Relaxed structures: P6/mmm AlB2(0001) on F-43m SiGe(110)

11 cells of AlB2(0001) on 4 of SiGe(110), with [5-4-10] along [1-10]; the film is strained by +4.1% and −2.3% in the plane and +0.3% along its normal. The learned potential PET-MAD placed the film on the substrate, for up to three pairs of terminations. DFT then relaxed up to 6 Å on each side of the interface, with the rest of the substrate held and the rest of the film rigid, and the same atoms of each slab alone.

The interface (44 Al, 88 B, 48 Ge, 8 H and 48 Si atoms), relaxed in r2SCAN+rVV10:
236
Lattice="7.8213 0 0 0 11.061 0 0 0 50.4" pbc="T T F"
H 1.962 3.64 7.136
H 5.872 3.64 7.136
H 1.962 9.171 7.136
H 5.872 9.171 7.136
H 0.014 0.519 7.166
H 3.924 0.519 7.166
H 0.014 6.05 7.166
H 3.924 6.05 7.166
Si 0.007 1.399 8.374
Si 3.918 1.399 8.374
Ge 1.963 2.748 8.389
Ge 5.874 2.748 8.389
Si 0.007 6.929 8.374
Si 3.918 6.929 8.374
Ge 1.963 8.278 8.389
Ge 5.874 8.278 8.389
Ge 0.007 0.002 10.309
Ge 3.918 0.002 10.309
Si 1.961 4.153 10.308
Si 5.872 4.153 10.308
Ge 0.007 5.533 10.309
Ge 3.918 5.533 10.309
Si 1.961 9.684 10.308
Si 5.872 9.684 10.308
Si 0.003 1.384 12.261
Si 3.913 1.384 12.261
Ge 1.959 2.766 12.263
Ge 5.87 2.766 12.263
Si 0.003 6.914 12.261
Si 3.913 6.914 12.261
Ge 1.959 8.297 12.263
Ge 5.87 8.297 12.263
Ge 0 0 14.217
Ge 3.911 0 14.217
Si 1.955 4.148 14.217
Si 5.866 4.148 14.217
Ge 0 5.53 14.217
Ge 3.911 5.53 14.217
Si 1.955 9.678 14.217
Si 5.866 9.678 14.217
Si 0 1.383 16.172
Si 3.911 1.383 16.172
Ge 1.955 2.765 16.172
Ge 5.866 2.765 16.172
Si 0 6.913 16.172
Si 3.911 6.913 16.172
Ge 1.955 8.296 16.172
Ge 5.866 8.296 16.172
Ge 0 0 18.128
Ge 3.911 0 18.128
Si 1.955 4.148 18.128
Si 5.866 4.148 18.128
Ge 0 5.53 18.128
Ge 3.911 5.53 18.128
Si 1.955 9.678 18.128
Si 5.866 9.678 18.128
Si 0 1.383 20.083
Si 3.911 1.383 20.083
Ge 1.955 2.765 20.083
Ge 5.866 2.765 20.083
Si 0 6.913 20.083
Si 3.911 6.913 20.083
Ge 1.955 8.296 20.083
Ge 5.866 8.296 20.083
Ge 0 0 22.038
Ge 3.911 0 22.038
Si 1.955 4.148 22.038
Si 5.866 4.148 22.038
Ge 0 5.53 22.038
Ge 3.911 5.53 22.038
Si 1.955 9.678 22.038
Si 5.866 9.678 22.038
Si 0 1.383 23.994
Si 3.911 1.383 23.994
Ge 1.955 2.765 23.994
Ge 5.866 2.765 23.994
Si 0 6.913 23.994
Si 3.911 6.913 23.994
Ge 1.955 8.296 23.994
Ge 5.866 8.296 23.994
Ge 3.891 5.517 25.937
Ge 7.813 5.485 25.905
Si 1.96 9.685 25.939
Si 5.863 9.717 25.946
Ge 0.015 0.013 25.962
Ge 3.9 0.027 25.967
Si 1.95 4.115 25.981
Si 5.844 4.137 25.955
Si 7.802 6.91 27.787
Ge 5.87 8.279 27.849
Si 7.814 1.392 27.928
Ge 5.869 2.745 27.905
Si 3.907 6.935 27.851
Ge 1.92 8.277 27.864
Si 3.902 1.391 27.951
Ge 1.953 2.789 28.005
Ge 4.086 5.597 29.846
Ge 7.812 5.644 29.805
Si 1.773 9.703 29.755
Ge 3.847 10.919 29.772
Ge 7.626 0.037 29.906
Si 6.006 3.97 29.968
Si 2.004 4.216 29.994
Si 5.718 9.406 29.955
Al 4.641 7.691 31.637
Al 5.787 2.197 31.875
Al 2.002 8.549 31.87
Al 0.807 1.167 32.044
Al 2.993 2.969 32.024
Al 0.23 3.932 32.015
Al 7.448 7.011 31.978
Al 2.379 6.01 32.1
Al 3.676 0.242 32.191
Al 5.178 5.015 32.188
Al 6.589 10.089 32.222
B 5.636 6.786 33.586
B 3.236 9.474 33.634
B 5.386 0.418 33.699
B 7.05 0.756 33.748
B 7.513 2.417 33.674
B 6.351 3.752 33.733
B 1.828 4.427 33.724
B 3.501 4.756 33.723
B 6.819 5.439 33.712
B 0.657 5.773 33.73
B 3.965 6.438 33.745
B 1.124 7.449 33.727
B 6.081 8.464 33.725
B 7.763 8.802 33.665
B 4.906 9.796 33.695
B 0.402 10.485 33.699
B 2.058 10.82 33.699
B 2.543 1.432 33.796
B 4.211 1.761 33.76
B 1.37 2.773 33.756
B 4.682 3.418 33.753
B 2.787 7.785 33.807
Al 3.72 0.083 35.347
Al 5.873 2.094 35.341
Al 0.179 4.126 35.346
Al 5.143 5.125 35.345
Al 7.263 7.148 35.321
Al 4.436 8.152 35.314
Al 1.603 9.139 35.306
Al 0.875 1.079 35.352
Al 3.012 3.111 35.369
Al 2.292 6.146 35.365
Al 6.571 10.127 35.351
B 5.379 0.431 36.992
B 7.049 0.764 36.991
B 2.534 1.437 36.992
B 4.205 1.769 36.991
B 7.512 2.442 36.992
B 1.361 2.775 36.991
B 4.668 3.448 36.992
B 6.338 3.78 36.991
B 1.823 4.454 36.992
B 3.494 4.786 36.991
B 6.801 5.459 36.992
B 0.649 5.792 36.991
B 3.956 6.465 36.992
B 5.627 6.797 36.991
B 1.112 7.47 36.992
B 2.783 7.803 36.991
B 6.09 8.476 36.992
B 7.76 8.808 36.991
B 3.245 9.481 36.992
B 4.916 9.814 36.991
B 0.401 10.487 36.992
B 2.072 10.819 36.991
Al 3.727 0.094 38.629
Al 0.882 1.1 38.629
Al 5.86 2.105 38.629
Al 3.015 3.111 38.629
Al 0.171 4.117 38.629
Al 5.149 5.122 38.629
Al 2.304 6.128 38.629
Al 7.282 7.133 38.629
Al 4.438 8.139 38.629
Al 1.593 9.144 38.629
Al 6.571 10.15 38.629
B 5.386 0.427 40.232
B 7.058 0.759 40.231
B 2.542 1.433 40.232
B 4.213 1.764 40.231
B 7.519 2.438 40.232
B 1.369 2.77 40.231
B 4.675 3.444 40.232
B 6.346 3.776 40.231
B 1.831 4.449 40.232
B 3.502 4.781 40.231
B 6.808 5.455 40.232
B 0.658 5.787 40.231
B 3.964 6.461 40.232
B 5.636 6.792 40.231
B 1.12 7.466 40.232
B 2.791 7.798 40.231
B 6.097 8.472 40.232
B 7.769 8.803 40.231
B 3.253 9.477 40.232
B 4.925 9.809 40.231
B 0.409 10.483 40.232
B 2.08 10.814 40.231
Al 3.731 0.093 41.977
Al 0.887 1.099 41.977
Al 5.864 2.104 41.977
Al 3.02 3.11 41.977
Al 0.176 4.115 41.977
Al 5.153 5.121 41.977
Al 2.309 6.126 41.977
Al 7.286 7.132 41.977
Al 4.442 8.137 41.977
Al 1.598 9.143 41.977
Al 6.575 10.149 41.977
B 5.39 0.427 43.477
B 7.047 0.764 43.478
B 2.546 1.433 43.477
B 4.203 1.769 43.478
B 7.523 2.438 43.477
B 1.359 2.775 43.478
B 4.679 3.444 43.477
B 6.336 3.78 43.478
B 1.835 4.449 43.477
B 3.492 4.786 43.478
B 6.812 5.455 43.477
B 0.648 5.792 43.478
B 3.968 6.46 43.477
B 5.625 6.797 43.478
B 1.124 7.466 43.477
B 2.781 7.803 43.478
B 6.101 8.471 43.477
B 7.758 8.808 43.478
B 3.257 9.477 43.477
B 4.914 9.814 43.478
B 0.413 10.482 43.477
B 2.07 10.819 43.478

The strained slab of P6/mmm AlB2(0001) alone (44 Al and 88 B atoms), relaxed in r2SCAN+rVV10:
132
Lattice="7.8213 0 0 0 11.061 0 0 0 25.6" pbc="T T F"
Al 3.686 0.07 7.026
Al 0.842 1.076 7.026
Al 5.819 2.082 7.026
Al 2.975 3.087 7.026
Al 0.131 4.093 7.026
Al 5.108 5.098 7.026
Al 2.264 6.104 7.026
Al 7.241 7.109 7.026
Al 4.397 8.115 7.026
Al 1.553 9.12 7.026
Al 6.53 10.126 7.026
B 5.344 0.402 8.799
B 7.007 0.739 8.799
B 2.5 1.408 8.799
B 4.162 1.744 8.799
B 7.477 2.413 8.799
B 1.318 2.75 8.799
B 4.633 3.419 8.799
B 6.295 3.755 8.799
B 1.789 4.424 8.799
B 3.451 4.761 8.799
B 6.766 5.43 8.799
B 0.607 5.766 8.799
B 3.922 6.435 8.799
B 5.585 6.772 8.799
B 1.078 7.441 8.799
B 2.74 7.778 8.799
B 6.055 8.447 8.799
B 7.718 8.783 8.799
B 3.211 9.452 8.799
B 4.873 9.789 8.799
B 0.367 10.458 8.799
B 2.029 10.794 8.799
Al 3.686 0.069 10.39
Al 0.841 1.075 10.39
Al 5.819 2.08 10.39
Al 2.974 3.086 10.39
Al 0.13 4.092 10.39
Al 5.108 5.097 10.39
Al 2.264 6.103 10.39
Al 7.241 7.108 10.39
Al 4.397 8.114 10.39
Al 1.552 9.119 10.39
Al 6.53 10.125 10.39
B 5.338 0.408 12.054
B 7.008 0.74 12.052
B 2.494 1.414 12.054
B 4.164 1.746 12.052
B 7.471 2.419 12.054
B 1.32 2.751 12.052
B 4.627 3.425 12.054
B 6.297 3.757 12.052
B 1.782 4.43 12.054
B 3.453 4.763 12.052
B 6.76 5.436 12.054
B 0.609 5.768 12.052
B 3.916 6.441 12.054
B 5.586 6.774 12.052
B 1.071 7.447 12.054
B 2.742 7.779 12.052
B 6.049 8.452 12.054
B 7.719 8.785 12.052
B 3.205 9.458 12.054
B 4.875 9.79 12.052
B 0.36 10.463 12.054
B 2.031 10.796 12.052
Al 3.686 0.071 13.69
Al 0.842 1.076 13.69
Al 5.819 2.082 13.69
Al 2.974 3.087 13.69
Al 0.13 4.093 13.69
Al 5.108 5.099 13.69
Al 2.264 6.104 13.69
Al 7.241 7.11 13.69
Al 4.397 8.115 13.69
Al 1.552 9.121 13.69
Al 6.53 10.126 13.69
B 5.345 0.404 15.293
B 7.017 0.736 15.292
B 2.501 1.409 15.293
B 4.173 1.741 15.292
B 7.478 2.415 15.293
B 1.328 2.747 15.292
B 4.634 3.421 15.293
B 6.306 3.752 15.292
B 1.79 4.426 15.293
B 3.462 4.758 15.292
B 6.767 5.432 15.293
B 0.617 5.763 15.292
B 3.923 6.437 15.293
B 5.595 6.769 15.292
B 1.079 7.443 15.293
B 2.751 7.774 15.292
B 6.056 8.448 15.293
B 7.728 8.78 15.292
B 3.212 9.454 15.293
B 4.884 9.785 15.292
B 0.368 10.459 15.293
B 2.039 10.791 15.292
Al 3.69 0.07 17.038
Al 0.846 1.075 17.038
Al 5.823 2.081 17.038
Al 2.979 3.086 17.038
Al 0.135 4.092 17.038
Al 5.112 5.097 17.038
Al 2.268 6.103 17.038
Al 7.245 7.109 17.038
Al 4.401 8.114 17.038
Al 1.557 9.12 17.038
Al 6.534 10.125 17.038
B 5.349 0.404 18.539
B 7.006 0.741 18.539
B 2.505 1.409 18.539
B 4.162 1.746 18.539
B 7.482 2.415 18.539
B 1.318 2.752 18.539
B 4.638 3.42 18.539
B 6.295 3.757 18.539
B 1.794 4.426 18.539
B 3.451 4.763 18.539
B 6.771 5.431 18.539
B 0.607 5.768 18.539
B 3.927 6.437 18.539
B 5.584 6.774 18.539
B 1.083 7.442 18.539
B 2.74 7.779 18.539
B 6.06 8.448 18.539
B 7.717 8.785 18.539
B 3.216 9.454 18.539
B 4.873 9.79 18.539
B 0.372 10.459 18.539
B 2.029 10.796 18.539

The interface (44 Al, 88 B, 48 Ge, 8 H and 48 Si atoms), relaxed in r2SCAN+rVV10:
236
Lattice="7.8213 0 0 0 11.061 0 0 0 50.4" pbc="T T F"
H 0.014 0.519 7.21
H 3.924 0.519 7.21
H 1.962 3.64 7.18
H 5.872 3.64 7.18
H 0.014 6.05 7.21
H 3.924 6.05 7.21
H 1.962 9.171 7.18
H 5.872 9.171 7.18
Si 0.007 1.399 8.418
Si 3.918 1.399 8.418
Ge 1.963 2.748 8.433
Ge 5.874 2.748 8.433
Si 0.007 6.929 8.418
Si 3.918 6.929 8.418
Ge 1.963 8.278 8.433
Ge 5.874 8.278 8.433
Ge 0.007 0.002 10.353
Ge 3.918 0.002 10.353
Si 1.961 4.153 10.352
Si 5.872 4.153 10.352
Ge 0.007 5.533 10.353
Ge 3.918 5.533 10.353
Si 1.961 9.684 10.352
Si 5.872 9.684 10.352
Si 0.003 1.384 12.305
Si 3.913 1.384 12.305
Ge 1.959 2.766 12.307
Ge 5.87 2.766 12.307
Si 0.003 6.914 12.305
Si 3.913 6.914 12.305
Ge 1.959 8.297 12.307
Ge 5.87 8.297 12.307
Ge 0 0 14.261
Ge 3.911 0 14.261
Si 1.955 4.148 14.261
Si 5.866 4.148 14.261
Ge 0 5.53 14.261
Ge 3.911 5.53 14.261
Si 1.955 9.678 14.261
Si 5.866 9.678 14.261
Si 0 1.383 16.216
Si 3.911 1.383 16.216
Ge 1.955 2.765 16.216
Ge 5.866 2.765 16.216
Si 0 6.913 16.216
Si 3.911 6.913 16.216
Ge 1.955 8.296 16.216
Ge 5.866 8.296 16.216
Ge 0 0 18.172
Ge 3.911 0 18.172
Si 1.955 4.148 18.172
Si 5.866 4.148 18.172
Ge 0 5.53 18.172
Ge 3.911 5.53 18.172
Si 1.955 9.678 18.172
Si 5.866 9.678 18.172
Si 0 1.383 20.127
Si 3.911 1.383 20.127
Ge 1.955 2.765 20.127
Ge 5.866 2.765 20.127
Si 0 6.913 20.127
Si 3.911 6.913 20.127
Ge 1.955 8.296 20.127
Ge 5.866 8.296 20.127
Ge 0 0 22.082
Ge 3.911 0 22.082
Si 1.955 4.148 22.082
Si 5.866 4.148 22.082
Ge 0 5.53 22.082
Ge 3.911 5.53 22.082
Si 1.955 9.678 22.082
Si 5.866 9.678 22.082
Si 0 1.383 24.038
Si 3.911 1.383 24.038
Ge 1.955 2.765 24.038
Ge 5.866 2.765 24.038
Si 0 6.913 24.038
Si 3.911 6.913 24.038
Ge 1.955 8.296 24.038
Ge 5.866 8.296 24.038
Ge 7.797 11.02 25.941
Si 5.808 4.133 26.017
Si 1.967 4.212 25.968
Ge 7.77 5.494 25.964
Ge 3.917 5.593 26.024
Si 1.949 9.685 25.985
Si 5.841 9.658 26.024
Ge 3.905 11.054 25.99
Si 0.001 1.492 27.737
Ge 1.95 2.779 27.854
Si 7.759 6.933 27.851
Ge 1.871 8.246 27.884
Si 3.832 1.354 27.952
Ge 5.811 2.699 27.958
Si 3.901 7.028 27.975
Ge 5.88 8.38 28.074
Ge 0.097 0.248 29.695
Ge 3.873 5.389 29.687
Ge 0.024 5.51 29.741
Ge 3.697 10.844 29.791
Si 1.909 4.037 29.87
Si 5.879 4.144 29.854
Si 1.707 9.538 29.863
Si 5.978 9.944 29.983
B 0.09 1.388 31.701
B 1.308 0.055 31.802
B 2.986 0.402 31.798
B 3.455 2.071 31.815
B 5.09 2.372 31.827
B 0.565 3.068 31.779
B 2.256 3.402 31.776
B 7.232 4.38 31.85
B 2.735 5.124 31.793
B 4.395 5.459 31.837
B 7.715 6.098 31.796
B 1.574 6.443 31.813
B 6.508 7.437 31.845
B 2.062 8.088 31.756
B 6.974 9.093 31.792
B 0.844 9.42 31.788
B 6.243 1.056 31.883
B 5.578 4.044 31.871
B 4.877 7.122 31.853
B 3.706 8.439 31.879
B 4.165 10.089 31.951
B 5.806 10.45 32.004
Al 1.747 1.755 33.24
Al 6.741 2.715 33.322
Al 3.905 3.74 33.286
Al 1.073 4.748 33.299
Al 6.055 5.777 33.294
Al 3.214 6.793 33.326
Al 0.395 7.752 33.26
Al 2.483 9.739 33.321
Al 7.488 10.808 33.308
Al 4.595 0.765 33.358
Al 5.36 8.728 33.366
B 1.306 0.06 34.958
B 2.969 0.394 35.018
B 6.278 1.059 35.022
B 0.124 1.398 34.996
B 3.43 2.068 34.982
B 5.102 2.403 35.025
B 0.593 3.074 34.982
B 2.254 3.408 34.988
B 5.567 4.082 35.002
B 7.234 4.415 34.983
B 2.721 5.089 34.98
B 4.39 5.419 34.991
B 7.699 6.097 34.999
B 1.542 6.428 34.99
B 4.854 7.104 35.028
B 6.525 7.434 35.002
B 2.011 8.107 35.006
B 3.68 8.438 35.046
B 6.993 9.113 35.015
B 0.833 9.443 34.989
B 4.145 10.114 35.018
B 5.814 10.448 35.029
Al 4.623 0.731 36.619
Al 1.778 1.737 36.619
Al 6.756 2.742 36.619
Al 3.912 3.748 36.619
Al 1.067 4.753 36.619
Al 6.045 5.759 36.619
Al 3.201 6.765 36.619
Al 0.356 7.77 36.619
Al 5.334 8.776 36.619
Al 2.49 9.781 36.619
Al 7.467 10.787 36.619
B 1.298 0.063 38.257
B 2.968 0.395 38.256
B 6.275 1.069 38.257
B 0.124 1.401 38.256
B 3.431 2.074 38.257
B 5.101 2.406 38.256
B 0.587 3.08 38.257
B 2.257 3.412 38.256
B 5.564 4.085 38.257
B 7.234 4.417 38.256
B 2.72 5.091 38.257
B 4.39 5.423 38.256
B 7.697 6.096 38.257
B 1.546 6.428 38.256
B 4.853 7.102 38.257
B 6.523 7.434 38.256
B 2.009 8.107 38.257
B 3.679 8.44 38.256
B 6.986 9.113 38.257
B 0.835 9.445 38.256
B 4.142 10.118 38.257
B 5.812 10.451 38.256
Al 4.62 0.735 39.882
Al 1.776 1.74 39.882
Al 6.753 2.746 39.882
Al 3.909 3.752 39.882
Al 1.065 4.757 39.882
Al 6.042 5.763 39.882
Al 3.198 6.768 39.882
Al 0.353 7.774 39.882
Al 5.331 8.779 39.882
Al 2.487 9.785 39.882
Al 7.464 10.79 39.882
B 1.303 0.061 41.481
B 2.972 0.395 41.48
B 6.28 1.066 41.481
B 0.128 1.4 41.48
B 3.436 2.072 41.481
B 5.105 2.406 41.48
B 0.592 3.077 41.481
B 2.261 3.411 41.48
B 5.569 4.083 41.481
B 7.238 4.417 41.48
B 2.725 5.088 41.481
B 4.394 5.423 41.48
B 7.702 6.094 41.481
B 1.55 6.428 41.48
B 4.858 7.1 41.481
B 6.527 7.434 41.48
B 2.014 8.105 41.481
B 3.683 8.439 41.48
B 6.991 9.111 41.481
B 0.839 9.445 41.48
B 4.147 10.116 41.481
B 5.816 10.45 41.48
Al 4.625 0.735 43.246
Al 1.781 1.74 43.246
Al 6.758 2.746 43.246
Al 3.914 3.752 43.246
Al 1.07 4.757 43.246
Al 6.047 5.763 43.246
Al 3.203 6.768 43.246
Al 0.359 7.774 43.246
Al 5.336 8.779 43.246
Al 2.492 9.785 43.246
Al 7.469 10.79 43.246

The strained slab of P6/mmm AlB2(0001) alone (44 Al and 88 B atoms), relaxed in r2SCAN+rVV10:
132
Lattice="7.8213 0 0 0 11.061 0 0 0 25.6" pbc="T T F"
B 1.226 0.124 7.074
B 2.934 0.449 7.074
B 6.204 1.129 7.074
B 0.09 1.454 7.074
B 3.36 2.135 7.074
B 5.067 2.46 7.074
B 0.515 3.14 7.074
B 2.223 3.465 7.074
B 5.493 4.146 7.074
B 7.2 4.471 7.074
B 2.649 5.151 7.074
B 4.356 5.477 7.074
B 7.626 6.157 7.074
B 1.512 6.482 7.074
B 4.782 7.163 7.074
B 6.49 7.487 7.074
B 1.937 8.168 7.074
B 3.645 8.493 7.074
B 6.915 9.173 7.074
B 0.801 9.499 7.074
B 4.071 10.179 7.074
B 5.779 10.504 7.074
Al 4.57 0.788 8.55
Al 1.726 1.793 8.55
Al 6.703 2.799 8.55
Al 3.859 3.804 8.55
Al 1.015 4.81 8.55
Al 5.992 5.815 8.55
Al 3.148 6.821 8.55
Al 0.304 7.826 8.55
Al 5.281 8.832 8.55
Al 2.437 9.837 8.55
Al 7.414 10.843 8.55
B 1.267 0.09 10.32
B 2.932 0.426 10.32
B 6.244 1.096 10.32
B 0.088 1.431 10.32
B 3.399 2.101 10.32
B 5.065 2.437 10.32
B 0.555 3.106 10.32
B 2.221 3.442 10.32
B 5.533 4.112 10.32
B 7.199 4.448 10.32
B 2.689 5.118 10.32
B 4.354 5.453 10.32
B 7.666 6.123 10.32
B 1.51 6.459 10.32
B 4.822 7.129 10.32
B 6.487 7.464 10.32
B 1.978 8.134 10.32
B 3.643 8.47 10.32
B 6.955 9.14 10.32
B 0.799 9.475 10.32
B 4.111 10.145 10.32
B 5.776 10.481 10.32
Al 4.589 0.758 11.911
Al 1.745 1.764 11.911
Al 6.722 2.769 11.911
Al 3.878 3.775 11.911
Al 1.034 4.781 11.911
Al 6.011 5.786 11.911
Al 3.167 6.792 11.911
Al 0.323 7.797 11.911
Al 5.3 8.803 11.911
Al 2.456 9.808 11.911
Al 7.433 10.814 11.911
B 1.264 0.09 13.55
B 2.934 0.422 13.548
B 6.241 1.096 13.55
B 0.09 1.428 13.548
B 3.397 2.101 13.55
B 5.067 2.433 13.548
B 0.553 3.107 13.55
B 2.223 3.439 13.548
B 5.53 4.112 13.55
B 7.2 4.444 13.548
B 2.686 5.118 13.55
B 4.356 5.45 13.548
B 7.663 6.123 13.55
B 1.512 6.456 13.548
B 4.819 7.129 13.55
B 6.489 7.461 13.548
B 1.975 8.134 13.55
B 3.645 8.467 13.548
B 6.952 9.14 13.55
B 0.801 9.472 13.548
B 4.108 10.146 13.55
B 5.778 10.478 13.548
Al 4.586 0.762 15.174
Al 1.742 1.768 15.174
Al 6.719 2.773 15.174
Al 3.875 3.779 15.174
Al 1.031 4.784 15.174
Al 6.008 5.79 15.174
Al 3.164 6.795 15.174
Al 0.32 7.801 15.174
Al 5.297 8.806 15.174
Al 2.453 9.812 15.174
Al 7.43 10.817 15.174
B 1.269 0.088 16.773
B 2.938 0.422 16.773
B 6.247 1.093 16.773
B 0.094 1.427 16.773
B 3.402 2.099 16.773
B 5.071 2.433 16.773
B 0.558 3.104 16.773
B 2.227 3.438 16.773
B 5.535 4.11 16.773
B 7.204 4.444 16.773
B 2.691 5.116 16.773
B 4.36 5.45 16.773
B 7.668 6.121 16.773
B 1.516 6.455 16.773
B 4.824 7.127 16.773
B 6.493 7.461 16.773
B 1.98 8.132 16.773
B 3.649 8.466 16.773
B 6.957 9.138 16.773
B 0.805 9.472 16.773
B 4.113 10.143 16.773
B 5.782 10.477 16.773
Al 4.591 0.762 18.538
Al 1.747 1.768 18.538
Al 6.724 2.773 18.538
Al 3.88 3.779 18.538
Al 1.036 4.784 18.538
Al 6.013 5.79 18.538
Al 3.169 6.795 18.538
Al 0.325 7.801 18.538
Al 5.303 8.806 18.538
Al 2.458 9.812 18.538
Al 7.436 10.818 18.538
